Relaxed structures from a DFT study of the reaction SbH3(g) → SbH2* + H* (dissociative adsorption; SbH2 goes to the Ge atom and H to the Si atom) at neighbouring atoms of two dimers in one row (bare Si and bare Ge) on clean Si(001)-2×1

They can include metastable forms and reference structures, such as a clean host or a free molecule. Learned potentials proposed many of the starting structures, and made any amorphous part.

A slab (GeH35SbSi111), relaxed in r2SCAN+rVV10 with the first 64 atoms held:
148
Lattice="15.3748 0 0 0 15.3748 0 0 0 25" pbc="T T F"
H 1.922 0.789 6
H 5.766 0.789 6
H 9.609 0.789 6
H 13.453 0.789 6
H 1.922 3.055 6
H 5.766 3.055 6
H 9.609 3.055 6
H 13.453 3.055 6
H 1.922 4.633 6
H 5.766 4.633 6
H 9.609 4.633 6
H 13.453 4.633 6
H 1.922 6.899 6
H 5.766 6.899 6
H 9.609 6.899 6
H 13.453 6.899 6
H 1.922 8.476 6
H 5.766 8.476 6
H 9.609 8.476 6
H 13.453 8.476 6
H 1.922 10.742 6
H 5.766 10.742 6
H 9.609 10.742 6
H 13.453 10.742 6
H 1.922 12.32 6
H 5.766 12.32 6
H 9.609 12.32 6
H 13.453 12.32 6
H 1.922 14.586 6
H 5.766 14.586 6
H 9.609 14.586 6
H 13.453 14.586 6
Si 1.922 1.922 6.968
Si 5.766 1.922 6.968
Si 9.609 1.922 6.968
Si 13.453 1.922 6.968
Si 1.922 5.766 6.968
Si 5.766 5.766 6.968
Si 9.609 5.766 6.968
Si 13.453 5.766 6.968
Si 1.922 9.609 6.968
Si 5.766 9.609 6.968
Si 9.609 9.609 6.968
Si 13.453 9.609 6.968
Si 1.922 13.453 6.968
Si 5.766 13.453 6.968
Si 9.609 13.453 6.968
Si 13.453 13.453 6.968
Si 0 1.922 8.327
Si 3.844 1.922 8.327
Si 7.687 1.922 8.327
Si 11.531 1.922 8.327
Si 0 5.766 8.327
Si 3.844 5.766 8.327
Si 7.687 5.766 8.327
Si 11.531 5.766 8.327
Si 0 9.609 8.327
Si 3.844 9.609 8.327
Si 7.687 9.609 8.327
Si 11.531 9.609 8.327
Si 0 13.453 8.327
Si 3.844 13.453 8.327
Si 7.687 13.453 8.327
Si 11.531 13.453 8.327
Si 3.891 0 9.675
Si 7.65 -0.001 9.68
Si 11.568 0.003 9.695
Si 15.34 0.001 9.694
Si 3.87 3.841 9.685
Si 7.645 3.845 9.69
Si 11.569 3.845 9.677
Si 15.33 3.842 9.67
Si 3.886 7.687 9.671
Si 7.65 7.69 9.675
Si 11.575 7.688 9.689
Si 15.341 7.688 9.689
Si 3.877 11.533 9.689
Si 7.658 11.525 9.706
Si 11.568 11.527 9.683
Si 15.332 11.533 9.672
Si 1.901 3.841 10.94
Si 9.617 3.841 10.947
Si 1.939 7.69 10.939
Si 9.606 7.708 10.939
Si 1.904 11.534 10.94
Si 1.941 15.373 10.94
Si 9.632 11.518 10.978
Si 9.6 15.363 10.952
Si 5.751 3.831 11.14
Si 13.454 3.837 11.119
Si 5.765 7.694 11.118
Si 13.456 11.543 11.122
Si 5.768 15.368 11.128
Si 13.454 0 11.157
Si 13.46 7.695 11.152
Si 5.756 11.54 11.151
Si 9.612 5.784 12.246
Si 1.919 1.92 12.268
Si 9.606 1.921 12.275
Si 1.917 5.766 12.261
Si 1.921 9.611 12.265
Si 9.597 9.582 12.32
Si 1.922 13.454 12.272
Si 9.6 13.452 12.285
Si 5.758 1.907 12.546
Si 13.472 5.75 12.528
Si 5.727 5.768 12.514
Si 5.744 9.605 12.535
Si 13.468 9.635 12.54
Si 13.45 1.935 12.551
Si 13.446 13.445 12.554
Si 5.776 13.466 12.56
Si 7.756 5.787 13.736
Si 3.735 1.806 13.803
Si 7.777 1.79 13.81
Si 0.104 2.031 13.802
Si 11.421 2.028 13.804
Si 0.109 5.653 13.801
Si 11.444 5.658 13.765
Si 3.725 5.878 13.799
Si 3.731 9.506 13.799
Si 7.759 9.628 13.776
Si 0.112 9.731 13.803
Si 11.47 9.781 13.83
Si 0.103 13.339 13.803
Si 11.421 13.341 13.812
Si 7.815 13.518 13.78
Si 3.742 13.565 13.801
Si 2.859 3.839 14.532
Si 8.685 3.803 14.524
Si 0.98 7.691 14.53
Si 10.736 7.724 14.535
Si 2.863 11.539 14.543
Si 0.98 15.371 14.537
Si 10.533 15.366 14.523
Si 8.391 7.694 14.949
Ge 8.401 11.558 15.042
Si 10.901 3.859 15.242
Si 8.314 15.343 15.219
Si 0.637 3.841 15.261
Si 3.204 7.693 15.258
Si 0.637 11.535 15.271
Si 10.891 11.559 15.302
Si 3.204 15.372 15.263
H 8.052 7.639 16.399
H 5.584 11.735 16.416
Sb 7.051 11.702 17.32
H 6.955 9.992 17.435

A slab (GeH35SbSi111), relaxed in r2SCAN+rVV10 with the first 64 atoms held:
148
Lattice="15.3748 0 0 0 15.3748 0 0 0 25" pbc="T T F"
H 1.922 0.789 6
H 5.766 0.789 6
H 9.609 0.789 6
H 13.453 0.789 6
H 1.922 3.055 6
H 5.766 3.055 6
H 9.609 3.055 6
H 13.453 3.055 6
H 1.922 4.633 6
H 5.766 4.633 6
H 9.609 4.633 6
H 13.453 4.633 6
H 1.922 6.899 6
H 5.766 6.899 6
H 9.609 6.899 6
H 13.453 6.899 6
H 1.922 8.476 6
H 5.766 8.476 6
H 9.609 8.476 6
H 13.453 8.476 6
H 1.922 10.742 6
H 5.766 10.742 6
H 9.609 10.742 6
H 13.453 10.742 6
H 1.922 12.32 6
H 5.766 12.32 6
H 9.609 12.32 6
H 13.453 12.32 6
H 1.922 14.586 6
H 5.766 14.586 6
H 9.609 14.586 6
H 13.453 14.586 6
Si 1.922 1.922 6.968
Si 5.766 1.922 6.968
Si 9.609 1.922 6.968
Si 13.453 1.922 6.968
Si 1.922 5.766 6.968
Si 5.766 5.766 6.968
Si 9.609 5.766 6.968
Si 13.453 5.766 6.968
Si 1.922 9.609 6.968
Si 5.766 9.609 6.968
Si 9.609 9.609 6.968
Si 13.453 9.609 6.968
Si 1.922 13.453 6.968
Si 5.766 13.453 6.968
Si 9.609 13.453 6.968
Si 13.453 13.453 6.968
Si 0 1.922 8.327
Si 3.844 1.922 8.327
Si 7.687 1.922 8.327
Si 11.531 1.922 8.327
Si 0 5.766 8.327
Si 3.844 5.766 8.327
Si 7.687 5.766 8.327
Si 11.531 5.766 8.327
Si 0 9.609 8.327
Si 3.844 9.609 8.327
Si 7.687 9.609 8.327
Si 11.531 9.609 8.327
Si 0 13.453 8.327
Si 3.844 13.453 8.327
Si 7.687 13.453 8.327
Si 11.531 13.453 8.327
Si 3.902 0.003 9.677
Si 7.674 0.002 9.686
Si 11.588 0.001 9.689
Si 15.351 0.001 9.691
Si 3.861 3.843 9.682
Si 7.624 3.846 9.68
Si 11.548 3.843 9.682
Si 15.321 3.841 9.674
Si 3.898 7.686 9.676
Si 7.659 7.689 9.68
Si 11.58 7.69 9.688
Si 15.352 7.69 9.685
Si 3.866 11.532 9.683
Si 7.653 11.519 9.701
Si 11.562 11.526 9.689
Si 15.322 11.534 9.677
Si 1.95 0.001 10.941
Si 1.894 3.842 10.94
Si 9.58 3.829 10.94
Si 1.946 7.689 10.939
Si 9.619 7.688 10.947
Si 1.897 11.536 10.94
Si 9.618 11.496 10.98
Si 9.636 15.358 10.958
Si 5.787 0.009 11.128
Si 5.735 3.846 11.138
Si 13.436 3.831 11.121
Si 5.778 7.688 11.131
Si 13.47 7.704 11.14
Si 5.745 11.536 11.134
Si 13.446 11.551 11.135
Si 13.472 15.371 11.155
Si 9.548 5.761 12.246
Si 1.924 1.923 12.268
Si 9.598 1.915 12.284
Si 1.922 5.766 12.262
Si 1.922 9.612 12.264
Si 9.597 9.559 12.337
Si 9.654 13.434 12.27
Si 1.921 13.456 12.271
Si 5.763 1.925 12.546
Si 5.755 5.767 12.541
Si 13.495 5.758 12.505
Si 5.743 9.614 12.532
Si 13.473 9.633 12.541
Si 5.756 13.465 12.529
Si 13.455 1.93 12.553
Si 13.431 13.455 12.574
Si 11.459 5.778 13.715
Si 7.799 13.426 13.735
Si 3.74 1.818 13.805
Si 11.425 1.843 13.811
Si 0.11 2.03 13.805
Si 7.779 2.048 13.816
Si 0.117 5.655 13.804
Si 7.78 5.699 13.787
Si 3.733 5.877 13.798
Si 3.731 9.509 13.798
Si 7.75 9.632 13.781
Si 0.115 9.733 13.804
Si 11.487 9.805 13.847
Si 0.101 13.348 13.803
Si 11.398 13.453 13.825
Si 3.742 13.567 13.8
Si 8.698 0.04 14.535
Si 2.855 3.847 14.538
Si 10.454 3.838 14.538
Si 0.985 7.696 14.531
Si 2.863 11.541 14.543
Si 0.994 15.373 14.538
Si 10.664 7.779 14.558
Si 8.313 7.679 14.941
Ge 8.469 11.538 15.063
Si 10.912 15.36 15.181
Si 3.221 0.003 15.264
Si 0.631 3.842 15.267
Si 8.241 3.881 15.257
Si 3.209 7.693 15.254
Si 0.637 11.542 15.268
Si 10.946 11.61 15.259
H 8.006 7.658 16.401
H 5.619 11.614 16.393
Sb 7.074 11.761 17.304
H 7.096 10.069 17.576

A slab (GeH35SbSi111), relaxed in r2SCAN+rVV10 with the first 64 atoms held:
148
Lattice="15.3748 0 0 0 15.3748 0 0 0 25" pbc="T T F"
H 1.922 0.789 6
H 5.766 0.789 6
H 9.609 0.789 6
H 13.453 0.789 6
H 1.922 3.055 6
H 5.766 3.055 6
H 9.609 3.055 6
H 13.453 3.055 6
H 1.922 4.633 6
H 5.766 4.633 6
H 9.609 4.633 6
H 13.453 4.633 6
H 1.922 6.899 6
H 5.766 6.899 6
H 9.609 6.899 6
H 13.453 6.899 6
H 1.922 8.476 6
H 5.766 8.476 6
H 9.609 8.476 6
H 13.453 8.476 6
H 1.922 10.742 6
H 5.766 10.742 6
H 9.609 10.742 6
H 13.453 10.742 6
H 1.922 12.32 6
H 5.766 12.32 6
H 9.609 12.32 6
H 13.453 12.32 6
H 1.922 14.586 6
H 5.766 14.586 6
H 9.609 14.586 6
H 13.453 14.586 6
Si 1.922 1.922 6.968
Si 5.766 1.922 6.968
Si 9.609 1.922 6.968
Si 13.453 1.922 6.968
Si 1.922 5.766 6.968
Si 5.766 5.766 6.968
Si 9.609 5.766 6.968
Si 13.453 5.766 6.968
Si 1.922 9.609 6.968
Si 5.766 9.609 6.968
Si 9.609 9.609 6.968
Si 13.453 9.609 6.968
Si 1.922 13.453 6.968
Si 5.766 13.453 6.968
Si 9.609 13.453 6.968
Si 13.453 13.453 6.968
Si 0 1.922 8.327
Si 3.844 1.922 8.327
Si 7.687 1.922 8.327
Si 11.531 1.922 8.327
Si 0 5.766 8.327
Si 3.844 5.766 8.327
Si 7.687 5.766 8.327
Si 11.531 5.766 8.327
Si 0 9.609 8.327
Si 3.844 9.609 8.327
Si 7.687 9.609 8.327
Si 11.531 9.609 8.327
Si 0 13.453 8.327
Si 3.844 13.453 8.327
Si 7.687 13.453 8.327
Si 11.531 13.453 8.327
Si 3.901 0.003 9.676
Si 7.672 0.001 9.685
Si 11.589 0 9.686
Si 15.354 0.001 9.687
Si 3.863 3.843 9.686
Si 7.627 3.845 9.685
Si 11.544 3.842 9.686
Si 15.315 3.842 9.678
Si 3.903 7.685 9.677
Si 7.668 7.688 9.685
Si 11.584 7.689 9.685
Si 15.357 7.687 9.685
Si 3.863 11.531 9.684
Si 7.639 11.528 9.688
Si 11.554 11.53 9.684
Si 15.316 11.532 9.68
Si 1.95 0 10.939
Si 1.892 3.843 10.939
Si 1.952 7.687 10.94
Si 1.894 11.532 10.94
Si 9.581 3.845 10.952
Si 9.632 7.691 10.954
Si 9.598 11.515 10.955
Si 9.636 15.371 10.953
Si 5.785 0.013 11.127
Si 13.476 -0.001 11.146
Si 5.739 3.847 11.144
Si 13.429 3.835 11.132
Si 5.784 7.679 11.133
Si 13.476 7.689 11.137
Si 5.744 11.53 11.135
Si 13.434 11.538 11.137
Si 1.921 1.921 12.267
Si 9.605 1.92 12.283
Si 1.924 5.765 12.266
Si 9.574 5.77 12.268
Si 1.924 9.609 12.266
Si 9.606 9.601 12.291
Si 9.643 13.441 12.261
Si 1.921 13.454 12.267
Si 13.472 5.758 12.529
Si 5.751 9.603 12.533
Si 13.468 9.614 12.539
Si 5.744 13.466 12.522
Si 5.764 1.924 12.551
Si 13.452 1.923 12.554
Si 5.771 5.765 12.555
Si 13.449 13.454 12.557
Si 7.785 13.446 13.728
Si 3.736 1.816 13.803
Si 11.426 1.818 13.816
Si 0.107 2.028 13.805
Si 7.783 2.048 13.821
Si 0.111 5.654 13.803
Si 7.803 5.704 13.801
Si 11.438 5.795 13.757
Si 3.74 5.874 13.8
Si 3.737 9.501 13.8
Si 7.778 9.582 13.76
Si 11.444 9.614 13.787
Si 0.112 9.72 13.802
Si 0.107 13.346 13.802
Si 11.416 13.526 13.803
Si 3.736 13.566 13.802
Si 0.992 -0.001 14.539
Si 8.71 0.046 14.537
Si 2.852 3.846 14.536
Si 10.494 3.82 14.545
Si 0.99 7.687 14.535
Si 2.863 11.533 14.538
Si 10.759 7.691 14.943
Si 10.838 11.558 14.942
Si 8.36 7.662 14.983
Ge 8.394 11.525 15.031
Si 10.924 15.364 15.241
Si 3.218 0.003 15.265
Si 0.629 3.842 15.265
Si 8.278 3.873 15.253
Si 3.214 7.687 15.259
Si 0.637 11.533 15.261
H 7.851 7.679 16.385
H 5.678 11.678 16.542
Sb 7.186 11.768 17.367
H 7.174 10.073 17.615

A slab (GeH35SbSi111), relaxed in r2SCAN+rVV10 with the first 64 atoms held:
148
Lattice="15.3748 0 0 0 15.3748 0 0 0 25" pbc="T T F"
H 1.922 0.789 6
H 5.766 0.789 6
H 9.609 0.789 6
H 13.453 0.789 6
H 1.922 3.055 6
H 5.766 3.055 6
H 9.609 3.055 6
H 13.453 3.055 6
H 1.922 4.633 6
H 5.766 4.633 6
H 9.609 4.633 6
H 13.453 4.633 6
H 1.922 6.899 6
H 5.766 6.899 6
H 9.609 6.899 6
H 13.453 6.899 6
H 1.922 8.476 6
H 5.766 8.476 6
H 9.609 8.476 6
H 13.453 8.476 6
H 1.922 10.742 6
H 5.766 10.742 6
H 9.609 10.742 6
H 13.453 10.742 6
H 1.922 12.32 6
H 5.766 12.32 6
H 9.609 12.32 6
H 13.453 12.32 6
H 1.922 14.586 6
H 5.766 14.586 6
H 9.609 14.586 6
H 13.453 14.586 6
Si 1.922 1.922 6.968
Si 5.766 1.922 6.968
Si 9.609 1.922 6.968
Si 13.453 1.922 6.968
Si 1.922 5.766 6.968
Si 5.766 5.766 6.968
Si 9.609 5.766 6.968
Si 13.453 5.766 6.968
Si 1.922 9.609 6.968
Si 5.766 9.609 6.968
Si 9.609 9.609 6.968
Si 13.453 9.609 6.968
Si 1.922 13.453 6.968
Si 5.766 13.453 6.968
Si 9.609 13.453 6.968
Si 13.453 13.453 6.968
Si 0 1.922 8.327
Si 3.844 1.922 8.327
Si 7.687 1.922 8.327
Si 11.531 1.922 8.327
Si 0 5.766 8.327
Si 3.844 5.766 8.327
Si 7.687 5.766 8.327
Si 11.531 5.766 8.327
Si 0 9.609 8.327
Si 3.844 9.609 8.327
Si 7.687 9.609 8.327
Si 11.531 9.609 8.327
Si 0 13.453 8.327
Si 3.844 13.453 8.327
Si 7.687 13.453 8.327
Si 11.531 13.453 8.327
Si 3.909 0.001 9.682
Si 7.672 0.001 9.686
Si 11.588 -0.001 9.685
Si 15.358 0.001 9.685
Si 3.862 3.844 9.686
Si 7.627 3.844 9.684
Si 11.546 3.844 9.686
Si 15.31 3.844 9.682
Si 3.909 7.687 9.682
Si 7.67 7.686 9.685
Si 11.588 7.688 9.685
Si 15.358 7.686 9.684
Si 3.865 11.531 9.685
Si 7.623 11.531 9.68
Si 11.547 11.531 9.682
Si 15.312 11.531 9.678
Si 1.954 0 10.94
Si 1.89 3.843 10.939
Si 9.58 3.844 10.949
Si 1.954 7.687 10.94
Si 9.632 7.691 10.949
Si 1.892 11.531 10.934
Si 9.578 11.532 10.935
Si 9.634 15.369 10.952
Si 5.795 -0.001 11.142
Si 13.48 0.004 11.138
Si 5.739 3.844 11.143
Si 13.423 3.844 11.142
Si 5.794 7.688 11.141
Si 13.48 7.683 11.137
Si 5.741 11.531 11.143
Si 13.428 11.531 11.134
Si 1.923 1.922 12.267
Si 9.611 1.921 12.277
Si 1.923 5.765 12.267
Si 9.611 5.767 12.276
Si 1.925 9.612 12.264
Si 9.605 9.616 12.262
Si 9.608 13.444 12.268
Si 1.925 13.45 12.264
Si 5.779 9.608 12.55
Si 13.452 9.607 12.536
Si 13.452 13.455 12.539
Si 5.773 1.921 12.551
Si 13.451 1.923 12.551
Si 5.773 5.766 12.552
Si 13.451 5.764 12.551
Si 5.78 13.454 12.551
Si 3.742 1.817 13.801
Si 11.429 1.816 13.813
Si 0.106 2.029 13.802
Si 7.797 2.03 13.815
Si 0.106 5.656 13.802
Si 7.798 5.656 13.815
Si 3.741 5.874 13.801
Si 11.429 5.874 13.813
Si 3.743 9.506 13.798
Si 11.409 9.52 13.753
Si 0.103 9.714 13.791
Si 7.804 9.72 13.81
Si 0.104 13.347 13.792
Si 7.804 13.34 13.813
Si 11.414 13.542 13.762
Si 3.744 13.558 13.799
Si 0.988 0 14.531
Si 2.857 3.845 14.536
Si 10.538 3.845 14.545
Si 0.988 7.686 14.53
Si 8.685 7.692 14.514
Si 2.858 11.532 14.542
Si 8.685 15.369 14.514
Si 10.715 11.529 14.769
Si 10.909 7.716 15.234
Si 10.908 15.351 15.236
Si 3.211 0 15.251
Si 0.633 3.843 15.261
Si 8.315 3.843 15.273
Si 3.21 7.691 15.252
Si 0.622 11.53 15.253
Ge 8.291 11.529 15.431
Sb 12.041 11.475 17.039
H 13.169 10.237 17.246
H 13 12.813 17.413
H 11.188 11.329 18.493

A slab (GeH35SbSi111), relaxed in r2SCAN+rVV10 with the first 64 atoms held:
148
Lattice="15.3748 0 0 0 15.3748 0 0 0 25" pbc="T T F"
H 1.922 0.789 6
H 5.766 0.789 6
H 9.609 0.789 6
H 13.453 0.789 6
H 1.922 3.055 6
H 5.766 3.055 6
H 9.609 3.055 6
H 13.453 3.055 6
H 1.922 4.633 6
H 5.766 4.633 6
H 9.609 4.633 6
H 13.453 4.633 6
H 1.922 6.899 6
H 5.766 6.899 6
H 9.609 6.899 6
H 13.453 6.899 6
H 1.922 8.476 6
H 5.766 8.476 6
H 9.609 8.476 6
H 13.453 8.476 6
H 1.922 10.742 6
H 5.766 10.742 6
H 9.609 10.742 6
H 13.453 10.742 6
H 1.922 12.32 6
H 5.766 12.32 6
H 9.609 12.32 6
H 13.453 12.32 6
H 1.922 14.586 6
H 5.766 14.586 6
H 9.609 14.586 6
H 13.453 14.586 6
Si 1.922 1.922 6.968
Si 5.766 1.922 6.968
Si 9.609 1.922 6.968
Si 13.453 1.922 6.968
Si 1.922 5.766 6.968
Si 5.766 5.766 6.968
Si 9.609 5.766 6.968
Si 13.453 5.766 6.968
Si 1.922 9.609 6.968
Si 5.766 9.609 6.968
Si 9.609 9.609 6.968
Si 13.453 9.609 6.968
Si 1.922 13.453 6.968
Si 5.766 13.453 6.968
Si 9.609 13.453 6.968
Si 13.453 13.453 6.968
Si 0 1.922 8.327
Si 3.844 1.922 8.327
Si 7.687 1.922 8.327
Si 11.531 1.922 8.327
Si 0 5.766 8.327
Si 3.844 5.766 8.327
Si 7.687 5.766 8.327
Si 11.531 5.766 8.327
Si 0 9.609 8.327
Si 3.844 9.609 8.327
Si 7.687 9.609 8.327
Si 11.531 9.609 8.327
Si 0 13.453 8.327
Si 3.844 13.453 8.327
Si 7.687 13.453 8.327
Si 11.531 13.453 8.327
Si 3.907 0 9.68
Si 15.355 0 9.685
Si 3.859 3.844 9.685
Si 7.627 3.845 9.683
Si 11.548 3.842 9.685
Si 15.308 3.844 9.684
Si 3.907 7.686 9.677
Si 7.675 7.689 9.686
Si 11.595 7.688 9.681
Si 15.356 7.687 9.684
Si 3.861 11.531 9.685
Si 7.628 11.531 9.683
Si 11.552 11.533 9.682
Si 15.311 11.531 9.681
Si 7.673 15.373 9.687
Si 11.588 15.373 9.688
Si 1.952 0 10.938
Si 1.889 3.844 10.941
Si 9.583 3.845 10.944
Si 1.953 7.686 10.935
Si 9.644 7.693 10.946
Si 1.891 11.53 10.94
Si 9.588 11.533 10.939
Si 9.636 15.366 10.959
Si 5.793 0.001 11.138
Si 13.478 0.002 11.142
Si 5.737 3.843 11.139
Si 13.422 3.846 11.145
Si 5.791 7.687 11.132
Si 13.481 7.685 11.14
Si 5.739 11.533 11.139
Si 13.426 11.529 11.141
Si 1.92 1.921 12.267
Si 9.602 1.922 12.274
Si 1.918 5.768 12.266
Si 9.607 5.766 12.264
Si 1.921 9.605 12.264
Si 9.612 9.623 12.263
Si 9.598 13.439 12.286
Si 1.92 13.453 12.265
Si 5.765 1.922 12.547
Si 5.768 5.767 12.542
Si 5.769 9.606 12.537
Si 13.445 9.605 12.547
Si 5.765 13.456 12.546
Si 13.451 13.452 12.547
Si 13.446 1.923 12.553
Si 13.439 5.768 12.556
Si 3.738 1.814 13.799
Si 11.417 1.822 13.808
Si 0.103 2.026 13.803
Si 7.784 2.034 13.809
Si 0.101 5.66 13.803
Si 7.808 5.675 13.767
Si 3.74 5.874 13.794
Si 11.409 5.892 13.814
Si 3.743 9.503 13.793
Si 11.423 9.491 13.809
Si 0.103 9.71 13.798
Si 7.809 9.699 13.754
Si 0.104 13.347 13.8
Si 7.777 13.346 13.818
Si 11.427 13.544 13.809
Si 3.738 13.562 13.798
Si 0.993 -0.001 14.536
Si 8.662 0 14.531
Si 2.859 3.845 14.53
Si 10.529 3.859 14.525
Si 0.988 7.685 14.544
Si 2.855 11.532 14.527
Si 10.557 11.515 14.548
Si 8.548 7.693 14.74
Si 8.307 3.866 15.237
Si 10.885 15.371 15.247
Si 3.218 0 15.26
Si 0.638 3.843 15.253
Si 3.223 7.689 15.258
Si 10.907 7.694 15.317
Si 0.632 11.528 15.251
Ge 8.264 11.5 15.371
Sb 7.292 7.793 17.058
H 5.977 8.847 17.174
H 6.559 6.369 17.597
H 8.138 8.215 18.46
